Relaxed structures from a DFT study of an adlayer of N(CH3)2 on Sc/Si-terminated ScSi(010) (axes c < a < b)

They can include metastable forms and reference structures, such as a clean host or a free molecule. Learned potentials proposed many of the starting structures, and made any amorphous part.

A slab (C12H36N6Sc32Si32), relaxed in rev-vdW-DF2 with the first 32 atoms held:
118
Lattice="10.8048 0 0 -0.896 10.7675 0 0 0 25" pbc="T T F"
Sc 0.619 0.673 6
Sc 6.022 0.673 6
Sc 3.096 3.365 6
Sc 8.499 3.365 6
Sc 0.171 6.057 6
Sc 5.574 6.057 6
Sc 2.648 8.749 6
Sc 8.051 8.749 6
Si 3.321 0.673 6.562
Si 8.723 0.673 6.562
Si 0.395 3.365 6.562
Si 5.798 3.365 6.562
Si 2.873 6.057 6.562
Si 8.275 6.057 6.562
Si -0.053 8.749 6.562
Si 5.35 8.749 6.562
Si 4.559 2.019 8.182
Si 9.961 2.019 8.182
Si 1.634 4.711 8.182
Si 7.036 4.711 8.182
Si 4.111 7.403 8.182
Si 9.514 7.403 8.182
Si 1.186 10.095 8.182
Si 6.588 10.095 8.182
Sc 1.858 2.019 8.744
Sc 7.26 2.019 8.744
Sc 4.335 4.711 8.744
Sc 9.738 4.711 8.744
Sc 1.41 7.403 8.744
Sc 6.812 7.403 8.744
Sc 3.887 10.095 8.744
Sc 9.289 10.095 8.744
Sc 4.556 2.024 10.936
Sc 9.957 2.006 10.944
Sc 1.637 4.706 10.936
Sc 7.041 4.724 10.944
Sc 4.109 7.408 10.936
Sc 9.509 7.39 10.944
Sc 1.189 10.09 10.936
Sc 6.593 10.108 10.944
Si 1.857 2.009 11.497
Si 7.261 2.032 11.513
Si 4.336 4.721 11.497
Si 9.737 4.698 11.513
Si 1.409 7.393 11.497
Si 6.813 7.416 11.513
Si 3.888 10.105 11.497
Si 9.289 10.082 11.513
Si 0.627 0.655 13.089
Si 6.014 0.692 13.089
Si 3.097 3.365 13.058
Si 8.499 3.365 13.114
Si 0.179 6.039 13.089
Si 5.566 6.075 13.089
Si 2.648 8.749 13.057
Si 8.051 8.749 13.114
Sc 3.321 0.673 13.749
Sc 2.873 6.057 13.749
Sc 0.43 3.32 13.796
Sc 5.764 3.411 13.796
Sc -0.018 8.704 13.796
Sc 5.316 8.794 13.796
Sc 8.723 0.673 13.875
Sc 8.275 6.057 13.875
H 1.892 0.365 15.591
H 4.75 0.982 15.591
H 1.444 5.75 15.59
H 4.303 6.367 15.591
H 3.282 2.084 15.719
N 5.187 3.037 15.719
N 1.007 3.696 15.719
H 2.912 4.648 15.716
H 2.834 7.469 15.718
N 4.739 8.421 15.719
N 0.559 9.078 15.719
H 2.464 10.031 15.717
N 8.723 0.674 15.912
N 8.275 6.058 15.912
C 4.348 1.924 16.049
C 1.846 4.809 16.048
C 3.9 7.308 16.049
C 1.398 10.191 16.049
H 7.59 2.439 16.146
H 9.408 4.292 16.145
H 7.143 7.823 16.146
H 8.961 9.677 16.145
H 0.124 1.964 16.497
H 6.071 4.769 16.498
H -0.326 7.347 16.497
H 5.622 10.154 16.497
C 8.063 1.656 16.751
C 0.749 2.807 16.833
C 5.445 3.926 16.834
C 8.935 5.075 16.751
C 7.615 7.04 16.751
C 0.301 8.189 16.833
C 4.997 9.311 16.833
C 8.488 10.46 16.751
H 4.298 1.71 17.136
H 1.898 5.022 17.134
H 3.849 7.095 17.135
H 1.45 10.405 17.135
H 1.677 2.385 17.273
H 4.516 4.348 17.274
H 1.229 7.767 17.273
H 4.068 9.732 17.274
H 10.175 0.157 17.38
H 7.271 1.191 17.38
H 9.728 5.54 17.379
H 6.823 6.575 17.38
H 8.777 2.133 17.453
H 8.221 4.599 17.453
H 8.33 7.516 17.454
H 7.774 9.983 17.453
H 0.208 3.319 17.656
H 5.985 3.414 17.657
H -0.239 8.702 17.657
H 5.538 8.799 17.657

A slab (C12H36N6Sc32Si32), relaxed in rev-vdW-DF2 with the first 32 atoms held:
118
Lattice="10.8048 0 0 -0.896 10.7675 0 0 0 25" pbc="T T F"
Sc 0.619 0.673 6
Sc 6.022 0.673 6
Sc 3.096 3.365 6
Sc 8.499 3.365 6
Sc 0.171 6.057 6
Sc 5.574 6.057 6
Sc 2.648 8.749 6
Sc 8.051 8.749 6
Si 3.321 0.673 6.562
Si 8.723 0.673 6.562
Si 0.395 3.365 6.562
Si 5.798 3.365 6.562
Si 2.873 6.057 6.562
Si 8.275 6.057 6.562
Si -0.053 8.749 6.562
Si 5.35 8.749 6.562
Si 4.559 2.019 8.182
Si 9.961 2.019 8.182
Si 1.634 4.711 8.182
Si 7.036 4.711 8.182
Si 4.111 7.403 8.182
Si 9.514 7.403 8.182
Si 1.186 10.095 8.182
Si 6.588 10.095 8.182
Sc 1.858 2.019 8.744
Sc 7.26 2.019 8.744
Sc 4.335 4.711 8.744
Sc 9.738 4.711 8.744
Sc 1.41 7.403 8.744
Sc 6.812 7.403 8.744
Sc 3.887 10.095 8.744
Sc 9.289 10.095 8.744
Sc 4.557 2.025 10.936
Sc 9.957 2.006 10.944
Sc 1.637 4.706 10.936
Sc 7.041 4.725 10.944
Sc 4.109 7.408 10.935
Sc 9.509 7.39 10.944
Sc 1.189 10.09 10.935
Sc 6.593 10.109 10.944
Si 1.857 2.009 11.497
Si 7.261 2.033 11.513
Si 4.336 4.722 11.497
Si 9.737 4.699 11.513
Si 1.409 7.393 11.497
Si 6.813 7.416 11.513
Si 3.888 10.105 11.497
Si 9.289 10.082 11.513
Si 0.627 0.655 13.089
Si 6.014 0.692 13.088
Si 3.097 3.366 13.057
Si 8.499 3.366 13.114
Si 0.179 6.039 13.089
Si 5.566 6.076 13.089
Si 2.649 8.749 13.058
Si 8.051 8.749 13.114
Sc 3.321 0.674 13.749
Sc 2.873 6.058 13.749
Sc 0.43 3.321 13.795
Sc 5.763 3.411 13.795
Sc -0.018 8.704 13.795
Sc 5.316 8.795 13.795
Sc 8.723 0.674 13.874
Sc 8.275 6.058 13.874
H 1.891 0.365 15.592
H 4.751 0.983 15.591
H 1.446 5.753 15.592
H 4.302 6.371 15.593
H 3.282 2.084 15.717
N 5.186 3.037 15.718
N 1.01 3.699 15.717
H 2.914 4.65 15.712
H 2.835 7.473 15.722
N 4.74 8.425 15.719
N 0.559 9.078 15.719
H 2.463 10.031 15.718
N 8.724 0.677 15.911
N 8.274 6.059 15.911
C 4.348 1.924 16.048
C 1.849 4.811 16.046
C 1.397 10.191 16.049
H 7.592 2.443 16.146
H 9.408 4.295 16.145
C 3.901 7.313 16.051
H 7.141 7.824 16.146
H 8.962 9.679 16.145
H 0.124 1.968 16.496
H 6.069 4.77 16.497
H -0.325 7.346 16.497
H 5.627 10.156 16.496
C 8.065 1.659 16.751
C 0.751 2.81 16.832
C 5.443 3.927 16.833
C 8.935 5.077 16.75
C 7.614 7.041 16.751
C 0.301 8.188 16.833
C 4.999 9.315 16.832
C 8.489 10.463 16.75
H 4.296 1.711 17.135
H 1.905 5.021 17.133
H 3.852 7.1 17.138
H 1.449 10.403 17.135
H 1.678 2.387 17.272
H 4.514 4.348 17.272
H 1.229 7.767 17.274
H 4.071 9.739 17.272
H 10.178 0.16 17.378
H 7.272 1.195 17.379
H 9.726 5.542 17.379
H 6.822 6.576 17.379
H 8.779 2.135 17.453
H 8.22 4.6 17.452
H 8.329 7.517 17.453
H 7.775 9.986 17.453
H 0.211 3.323 17.655
H 5.984 3.415 17.657
H -0.241 8.701 17.656
H 5.538 8.802 17.657

A slab (C12H36N6Sc32Si32), relaxed in rev-vdW-DF2 with the first 32 atoms held:
118
Lattice="10.8048 0 0 -0.896 10.7675 0 0 0 25" pbc="T T F"
Sc 0.619 0.673 6
Sc 6.022 0.673 6
Sc 3.096 3.365 6
Sc 8.499 3.365 6
Sc 0.171 6.057 6
Sc 5.574 6.057 6
Sc 2.648 8.749 6
Sc 8.051 8.749 6
Si 3.321 0.673 6.562
Si 8.723 0.673 6.562
Si 0.395 3.365 6.562
Si 5.798 3.365 6.562
Si 2.873 6.057 6.562
Si 8.275 6.057 6.562
Si -0.053 8.749 6.562
Si 5.35 8.749 6.562
Si 4.559 2.019 8.182
Si 9.961 2.019 8.182
Si 1.634 4.711 8.182
Si 7.036 4.711 8.182
Si 4.111 7.403 8.182
Si 9.514 7.403 8.182
Si 1.186 10.095 8.182
Si 6.588 10.095 8.182
Sc 1.858 2.019 8.744
Sc 7.26 2.019 8.744
Sc 4.335 4.711 8.744
Sc 9.738 4.711 8.744
Sc 1.41 7.403 8.744
Sc 6.812 7.403 8.744
Sc 3.887 10.095 8.744
Sc 9.289 10.095 8.744
Sc 4.566 2.034 10.943
Sc 9.967 2.016 10.936
Sc 1.634 4.718 10.935
Sc 7.035 4.7 10.944
Sc 4.118 7.418 10.943
Sc 9.519 7.4 10.936
Sc 1.186 10.101 10.935
Sc 6.587 10.084 10.944
Si 1.862 2.031 11.497
Si 7.263 2.009 11.513
Si 4.339 4.726 11.512
Si 9.74 4.703 11.497
Si 1.413 7.415 11.497
Si 6.815 7.392 11.513
Si 3.891 10.11 11.512
Si 9.292 10.087 11.497
Si 0.623 0.675 13.057
Si 6.025 0.676 13.114
Si 8.51 3.349 13.088
Si 3.092 3.385 13.088
Si 0.175 6.059 13.058
Si 5.577 6.06 13.114
Si 8.062 8.733 13.089
Si 2.644 8.769 13.088
Sc 0.4 3.368 13.748
Sc -0.049 8.752 13.748
Sc 8.761 0.631 13.796
Sc 3.29 0.721 13.795
Sc 8.313 6.014 13.796
Sc 2.842 6.105 13.795
Sc 5.802 3.369 13.874
Sc 5.354 8.753 13.875
H 9.782 3.069 15.588
H 1.837 3.687 15.592
H 9.332 8.452 15.588
H 1.387 9.068 15.591
N 2.719 0.355 15.721
N 9.347 1.014 15.715
H 0.448 1.966 15.699
H 0.37 4.785 15.737
N 2.274 5.741 15.722
N 8.897 6.397 15.716
H -0.003 7.349 15.704
H -0.081 10.168 15.731
N 5.807 3.378 15.912
N 5.359 8.762 15.912
C 10.188 2.126 16.04
C 9.737 7.51 16.042
H 6.943 1.614 16.141
C 1.438 4.625 16.056
H 6.493 6.997 16.143
C 0.987 10.008 16.054
H 4.229 10.528 16.148
H 4.674 5.142 16.151
H 3.601 2.089 16.499
H 8.013 4.668 16.499
H 3.153 7.476 16.498
H 7.566 10.054 16.5
C 6.47 2.396 16.748
C 6.021 7.78 16.749
C 9.09 0.129 16.833
C 2.975 1.246 16.834
C 5.149 4.359 16.754
C 8.64 5.511 16.832
C 2.529 6.633 16.835
C 4.702 9.745 16.752
H 10.251 2.338 17.126
H 1.399 4.409 17.143
H 9.797 7.721 17.128
H 0.944 9.792 17.14
H 2.046 1.666 17.274
H 9.568 5.089 17.273
H 1.599 7.052 17.274
H 9.121 10.474 17.273
H 7.263 2.86 17.376
H 4.36 3.893 17.384
H 6.814 8.245 17.377
H 3.911 9.281 17.382
H 5.758 1.917 17.451
H 5.866 4.835 17.455
H 5.308 7.303 17.453
H 5.418 10.221 17.453
H 8.55 0.644 17.655
H 3.516 0.734 17.659
H 8.1 6.025 17.655
H 3.07 6.122 17.659

A slab (C12H36N6Sc32Si32), relaxed in rev-vdW-DF2 with the first 32 atoms held:
118
Lattice="10.8048 0 0 -0.896 10.7675 0 0 0 25" pbc="T T F"
Sc 0.619 0.673 6
Sc 6.022 0.673 6
Sc 3.096 3.365 6
Sc 8.499 3.365 6
Sc 0.171 6.057 6
Sc 5.574 6.057 6
Sc 2.648 8.749 6
Sc 8.051 8.749 6
Si 3.321 0.673 6.562
Si 8.723 0.673 6.562
Si 0.395 3.365 6.562
Si 5.798 3.365 6.562
Si 2.873 6.057 6.562
Si 8.275 6.057 6.562
Si -0.053 8.749 6.562
Si 5.35 8.749 6.562
Si 4.559 2.019 8.182
Si 9.961 2.019 8.182
Si 1.634 4.711 8.182
Si 7.036 4.711 8.182
Si 4.111 7.403 8.182
Si 9.514 7.403 8.182
Si 1.186 10.095 8.182
Si 6.588 10.095 8.182
Sc 1.858 2.019 8.744
Sc 7.26 2.019 8.744
Sc 4.335 4.711 8.744
Sc 9.738 4.711 8.744
Sc 1.41 7.403 8.744
Sc 6.812 7.403 8.744
Sc 3.887 10.095 8.744
Sc 9.289 10.095 8.744
Sc 4.557 2.024 10.935
Sc 9.957 2.005 10.944
Sc 1.637 4.706 10.936
Sc 7.041 4.724 10.944
Sc 4.108 7.407 10.935
Sc 9.509 7.389 10.944
Sc 1.189 10.089 10.936
Sc 6.593 10.108 10.944
Si 1.857 2.008 11.497
Si 7.261 2.032 11.513
Si 4.336 4.721 11.497
Si 9.737 4.698 11.513
Si 1.409 7.392 11.497
Si 6.813 7.415 11.513
Si 3.888 10.104 11.497
Si 9.289 10.081 11.513
Si 0.627 0.654 13.089
Si 6.014 0.691 13.089
Si 3.096 3.364 13.057
Si 8.499 3.364 13.114
Si 0.179 6.038 13.089
Si 5.566 6.075 13.089
Si 2.649 8.748 13.057
Si 8.051 8.748 13.114
Sc 3.321 0.673 13.748
Sc 2.872 6.056 13.748
Sc 0.43 3.319 13.795
Sc 5.763 3.41 13.794
Sc -0.018 8.703 13.797
Sc 5.315 8.794 13.796
Sc 8.723 0.672 13.875
Sc 8.275 6.056 13.874
H 1.895 0.363 15.591
H 4.751 0.98 15.595
H 1.441 5.745 15.594
H 4.302 6.366 15.592
H 3.282 2.081 15.716
N 5.186 3.035 15.718
N 1.007 3.69 15.719
H 2.911 4.646 15.718
H 2.833 7.467 15.717
N 4.737 8.422 15.719
N 0.561 9.076 15.72
H 2.466 10.027 15.72
N 8.722 0.67 15.913
N 8.274 6.055 15.912
C 4.348 1.923 16.049
C 1.845 4.804 16.05
C 3.899 7.308 16.049
C 1.4 10.189 16.049
H 7.587 2.434 16.146
H 9.403 4.287 16.146
H 7.14 7.819 16.146
H 8.96 9.674 16.146
H 0.119 1.961 16.501
H 6.077 4.764 16.496
H -0.326 7.346 16.498
H 5.625 10.151 16.498
C 8.061 1.652 16.751
C 0.747 2.803 16.834
C 5.447 3.924 16.831
C 8.935 5.073 16.751
C 7.613 7.036 16.751
C 0.301 8.188 16.834
C 4.998 9.309 16.834
C 8.487 10.457 16.752
H 4.295 1.713 17.136
H 1.897 5.015 17.136
H 3.847 7.096 17.135
H 1.45 10.403 17.136
H 1.674 2.381 17.276
H 4.52 4.35 17.27
H 1.228 7.764 17.275
H 4.071 9.732 17.276
H 10.176 0.154 17.379
H 7.269 1.187 17.38
H 9.731 5.538 17.375
H 6.82 6.571 17.378
H 8.775 2.13 17.453
H 8.222 4.601 17.457
H 8.326 7.512 17.454
H 7.774 9.981 17.455
H 0.207 3.318 17.657
H 5.984 3.409 17.656
H -0.239 8.701 17.657
H 5.539 8.794 17.656

A slab (C14H42N7Sc32Si32), relaxed in rev-vdW-DF2 with the first 32 atoms held:
127
Lattice="10.8048 0 0 -0.896 10.7675 0 0 0 25" pbc="T T F"
Sc 0.619 0.673 6
Sc 6.022 0.673 6
Sc 3.096 3.365 6
Sc 8.499 3.365 6
Sc 0.171 6.057 6
Sc 5.574 6.057 6
Sc 2.648 8.749 6
Sc 8.051 8.749 6
Si 3.321 0.673 6.562
Si 8.723 0.673 6.562
Si 0.395 3.365 6.562
Si 5.798 3.365 6.562
Si 2.873 6.057 6.562
Si 8.275 6.057 6.562
Si -0.053 8.749 6.562
Si 5.35 8.749 6.562
Si 4.559 2.019 8.182
Si 9.961 2.019 8.182
Si 1.634 4.711 8.182
Si 7.036 4.711 8.182
Si 4.111 7.403 8.182
Si 9.514 7.403 8.182
Si 1.186 10.095 8.182
Si 6.588 10.095 8.182
Sc 1.858 2.019 8.744
Sc 7.26 2.019 8.744
Sc 4.335 4.711 8.744
Sc 9.738 4.711 8.744
Sc 1.41 7.403 8.744
Sc 6.812 7.403 8.744
Sc 3.887 10.095 8.744
Sc 9.289 10.095 8.744
Sc 9.996 2.005 10.935
Sc 1.653 4.71 10.948
Sc 6.562 10.094 10.934
Sc 4.601 2.043 10.967
Sc 7.054 4.726 10.977
Sc 4.082 7.427 10.955
Sc 9.481 7.383 10.964
Sc 1.175 10.087 10.96
Si 1.904 2.003 11.501
Si 7.296 2.022 11.478
Si 4.359 4.74 11.476
Si 9.755 4.692 11.459
Si 1.387 7.41 11.505
Si 6.782 7.413 11.472
Si 3.865 10.112 11.536
Si 9.271 10.08 11.5
Si 0.676 0.614 13.046
Si 3.149 3.395 13.039
Si 8.551 3.359 13.046
Si 0.158 6.016 13.044
Si 6.074 0.693 13.05
Si 5.544 6.098 13.061
Si 2.541 8.799 13.113
Si 7.947 8.761 13.064
Sc 0.457 3.294 13.676
Sc 8.786 0.684 13.83
Sc 2.863 6.108 13.886
Sc -0.246 8.598 13.875
Sc 5.177 8.768 13.9
Sc 5.926 3.458 14.032
Sc 8.288 6.079 14.082
Sc 3.506 0.945 14.252
H 0.576 4.667 15.26
H 1.162 9.335 15.316
H 9.95 3.074 15.384
H 0.505 1.806 15.46
N 5.031 2.154 15.52
H 1.888 3.398 15.502
N 7.224 4.776 15.53
N 9.469 7.481 15.54
H 4.535 4.231 15.62
H 6.723 6.844 15.599
H -0.314 10.378 15.687
H 6.376 0.576 15.806
N 9.323 1.098 15.818
N 2.424 5.446 15.829
N 4.478 8.641 15.81
C 10.324 2.131 15.881
C 1.473 4.381 15.868
H 10 5.466 15.927
H 6.547 9.043 15.914
H 8.527 9.342 15.887
H 7.999 2.88 16.041
C 0.721 10.107 15.999
N 2.519 0.467 16.054
C 4.521 3.3 16.245
C 6.681 5.926 16.231
H 2.487 8.136 16.27
C 5.711 1.214 16.404
C 10.077 6.461 16.395
C 8.899 8.474 16.447
H 3.465 3.217 16.516
C 7.774 3.847 16.513
H 5.608 5.839 16.483
H 0.343 6.643 16.597
C 5.671 8.881 16.578
C 3.343 8.668 16.705
H 5.009 0.557 16.942
H 10.531 2.457 16.917
H 1.07 4.187 16.881
H 3.038 9.703 16.918
H 8.693 4.228 17
H 0.649 9.594 16.977
H 3.85 6.279 17.141
H 8.079 8.061 17.06
C 8.986 0.688 17.171
H 6.321 1.732 17.163
H 5.093 3.512 17.165
C 2.908 5.72 17.172
H 7.24 6.138 17.16
H 9.65 8.839 17.17
H 5.581 9.778 17.219
H 7.321 10.679 17.178
H 7.059 3.663 17.336
H 5.929 8.042 17.257
C 2.49 0.986 17.412
H 9.553 6.386 17.366
H 3.261 1.741 17.586
H 9.869 0.29 17.714
H 1.512 1.44 17.678
H 3.09 4.795 17.749
H 3.581 8.193 17.674
H 8.6 1.535 17.776
H 2.185 6.319 17.766
H 2.662 0.179 18.157

A slab (C14H42N7Sc32Si32), relaxed in rev-vdW-DF2 with the first 32 atoms held:
127
Lattice="10.8048 0 0 -0.896 10.7675 0 0 0 25" pbc="T T F"
Sc 0.619 0.673 6
Sc 6.022 0.673 6
Sc 3.096 3.365 6
Sc 8.499 3.365 6
Sc 0.171 6.057 6
Sc 5.574 6.057 6
Sc 2.648 8.749 6
Sc 8.051 8.749 6
Si 3.321 0.673 6.562
Si 8.723 0.673 6.562
Si 0.395 3.365 6.562
Si 5.798 3.365 6.562
Si 2.873 6.057 6.562
Si 8.275 6.057 6.562
Si -0.053 8.749 6.562
Si 5.35 8.749 6.562
Si 4.559 2.019 8.182
Si 9.961 2.019 8.182
Si 1.634 4.711 8.182
Si 7.036 4.711 8.182
Si 4.111 7.403 8.182
Si 9.514 7.403 8.182
Si 1.186 10.095 8.182
Si 6.588 10.095 8.182
Sc 1.858 2.019 8.744
Sc 7.26 2.019 8.744
Sc 4.335 4.711 8.744
Sc 9.738 4.711 8.744
Sc 1.41 7.403 8.744
Sc 6.812 7.403 8.744
Sc 3.887 10.095 8.744
Sc 9.289 10.095 8.744
Sc 9.992 2.008 10.934
Sc 1.653 4.711 10.947
Sc 6.559 10.091 10.935
Sc 4.598 2.039 10.965
Sc 7.056 4.724 10.976
Sc 4.083 7.423 10.954
Sc 9.484 7.385 10.966
Sc 1.172 10.088 10.961
Si 1.899 2.007 11.495
Si 7.293 2.02 11.479
Si 4.36 4.736 11.474
Si 9.758 4.697 11.467
Si 1.389 7.408 11.504
Si 6.785 7.411 11.469
Si 3.864 10.109 11.535
Si 9.267 10.081 11.503
Si 0.669 0.629 13.039
Si 3.146 3.389 13.032
Si 8.549 3.357 13.044
Si 6.067 0.687 13.051
Si 0.167 6.017 13.057
Si 5.551 6.092 13.055
Si 2.538 8.797 13.112
Si 7.946 8.752 13.07
Sc 0.445 3.306 13.686
Sc 8.776 0.679 13.829
Sc 2.871 6.089 13.868
Sc -0.239 8.635 13.87
Sc 5.165 8.759 13.909
Sc 5.927 3.449 14.026
Sc 8.316 6.071 14.074
Sc 3.494 0.949 14.253
H 1.146 9.346 15.316
H 9.937 3.027 15.369
H 1.857 3.351 15.401
H 0.471 4.586 15.43
H 0.486 1.761 15.489
N 5.027 2.151 15.521
N 7.225 4.772 15.504
H 4.542 4.229 15.613
H 6.823 6.87 15.576
N 9.586 7.539 15.576
H -0.347 10.382 15.642
H 6.29 0.507 15.807
N 9.291 1.064 15.82
N 2.409 5.365 15.79
N 4.436 8.617 15.81
C 10.3 2.092 15.886
C 1.467 4.299 15.879
H 0.507 6.368 15.906
H 8.28 9.166 15.857
N 2.479 0.484 16.044
H 6.498 9.015 15.957
C 0.685 10.122 15.98
H 8.048 2.911 16.051
C 6.677 5.935 16.176
H 2.428 8.151 16.238
C 4.548 3.308 16.251
H 5.583 5.906 16.319
C 5.708 1.216 16.41
C 7.838 3.893 16.497
C -0.335 6.783 16.465
C 8.826 8.426 16.451
H 3.5 3.234 16.556
C 5.614 8.846 16.605
C 3.285 8.672 16.684
H 10.481 2.439 16.92
H 1.216 4.019 16.919
H 8.778 4.306 16.918
H 2.997 9.716 16.879
H 5.005 0.635 17.032
H 9.944 5.975 17.018
H 3.818 6.3 17.048
H 0.59 9.619 16.96
H 6.398 1.734 17.096
H 5.154 3.525 17.148
C 2.891 5.72 17.115
H 8.123 7.889 17.112
H 9.495 8.981 17.132
C 8.949 0.658 17.172
H 7.162 6.107 17.153
H 0.098 7.441 17.248
H 7.292 10.642 17.18
H 5.863 8 17.278
H 5.514 9.738 17.251
C 2.452 0.992 17.406
H 7.167 3.731 17.362
H 3.195 1.775 17.574
H 9.832 0.272 17.724
H 1.461 1.405 17.689
H 3.102 4.828 17.734
H 2.156 6.327 17.682
H 3.494 8.202 17.662
H 8.555 1.506 17.771
H 2.665 0.186 18.143

A slab (C14H42N7Sc32Si32), relaxed in rev-vdW-DF2 with the first 32 atoms held:
127
Lattice="10.8048 0 0 -0.896 10.7675 0 0 0 25" pbc="T T F"
Sc 0.619 0.673 6
Sc 6.022 0.673 6
Sc 3.096 3.365 6
Sc 8.499 3.365 6
Sc 0.171 6.057 6
Sc 5.574 6.057 6
Sc 2.648 8.749 6
Sc 8.051 8.749 6
Si 3.321 0.673 6.562
Si 8.723 0.673 6.562
Si 0.395 3.365 6.562
Si 5.798 3.365 6.562
Si 2.873 6.057 6.562
Si 8.275 6.057 6.562
Si -0.053 8.749 6.562
Si 5.35 8.749 6.562
Si 4.559 2.019 8.182
Si 9.961 2.019 8.182
Si 1.634 4.711 8.182
Si 7.036 4.711 8.182
Si 4.111 7.403 8.182
Si 9.514 7.403 8.182
Si 1.186 10.095 8.182
Si 6.588 10.095 8.182
Sc 1.858 2.019 8.744
Sc 7.26 2.019 8.744
Sc 4.335 4.711 8.744
Sc 9.738 4.711 8.744
Sc 1.41 7.403 8.744
Sc 6.812 7.403 8.744
Sc 3.887 10.095 8.744
Sc 9.289 10.095 8.744
Sc 9.986 2.008 10.938
Sc 1.643 4.705 10.935
Sc 4.093 7.433 10.947
Sc 6.562 10.096 10.942
Sc 4.595 2.037 10.968
Sc 7.054 4.721 10.978
Sc 9.484 7.385 10.963
Sc 1.18 10.09 10.964
Si 1.894 2.008 11.495
Si 7.287 2.02 11.498
Si 4.357 4.742 11.467
Si 9.75 4.693 11.464
Si 1.391 7.404 11.493
Si 6.788 7.415 11.476
Si 3.875 10.114 11.533
Si 9.274 10.084 11.502
Si 0.668 0.637 13.043
Si 3.136 3.397 13.022
Si 0.156 6.012 13.042
Si 6.052 0.677 13.081
Si 8.555 3.356 13.059
Si 5.548 6.101 13.052
Si 2.568 8.788 13.085
Si 7.959 8.757 13.066
Sc 0.452 3.315 13.707
Sc 8.771 0.67 13.838
Sc 2.852 6.085 13.778
Sc -0.217 8.638 13.856
Sc 5.911 3.458 14.027
Sc 5.26 8.756 14.014
Sc 8.303 6.077 14.061
Sc 3.462 1.005 14.285
H 10.015 3.016 15.447
H 3.17 9.559 15.408
H 1.892 3.408 15.478
H 0.48 4.599 15.518
N 7.173 4.772 15.48
N 9.534 7.51 15.517
H 1.164 9.182 15.48
H -0.351 10.245 15.487
H 0.52 1.718 15.578
N 4.937 2.201 15.567
H 4.369 4.256 15.609
H 6.809 6.887 15.612
N 2.406 5.452 15.708
N 9.297 1.062 15.808
H 0.573 6.514 15.828
H 6.098 0.463 15.944
C 1.507 4.369 15.927
H 7.855 8.763 15.884
N 2.377 0.444 16.008
C 10.331 2.058 15.95
H 8.209 3.034 16.041
C 0.641 10.046 15.979
H 5.473 5.916 16.128
C 6.572 5.923 16.132
N 4.977 8.717 16.093
C 4.544 3.397 16.297
C 3.646 9.239 16.343
C 5.783 1.388 16.444
C -0.286 6.878 16.399
C 8.695 8.296 16.416
C 7.957 4.016 16.457
H 6.687 1.933 16.742
H 3.735 6.711 16.716
H 3.582 3.305 16.823
H 8.891 4.531 16.762
H 2.963 8.495 16.795
C 2.921 6.011 16.943
H 9.263 9.097 16.914
H 10.478 2.375 17.001
H 5.297 3.692 17.047
H 1.326 4.142 16.996
H 10.085 6.046 16.995
H 0.41 9.676 16.993
H 3.669 10.099 17.028
H 7.17 10.609 17.006
C 8.853 0.598 17.108
H 0.1 7.598 17.149
H 6.923 6.035 17.171
H 8.309 7.661 17.236
C 2.46 0.918 17.38
H 5.258 1.122 17.381
H 7.388 3.848 17.393
H 6.569 8.171 17.402
C 5.54 8.518 17.418
H 3.159 1.75 17.481
H 2.147 6.559 17.52
H 3.33 5.238 17.623
H 9.68 0.148 17.696
H 8.449 1.423 17.732
H 1.477 1.26 17.769
H 4.945 7.79 18.012
H 5.511 9.464 18
H 2.805 0.121 18.073
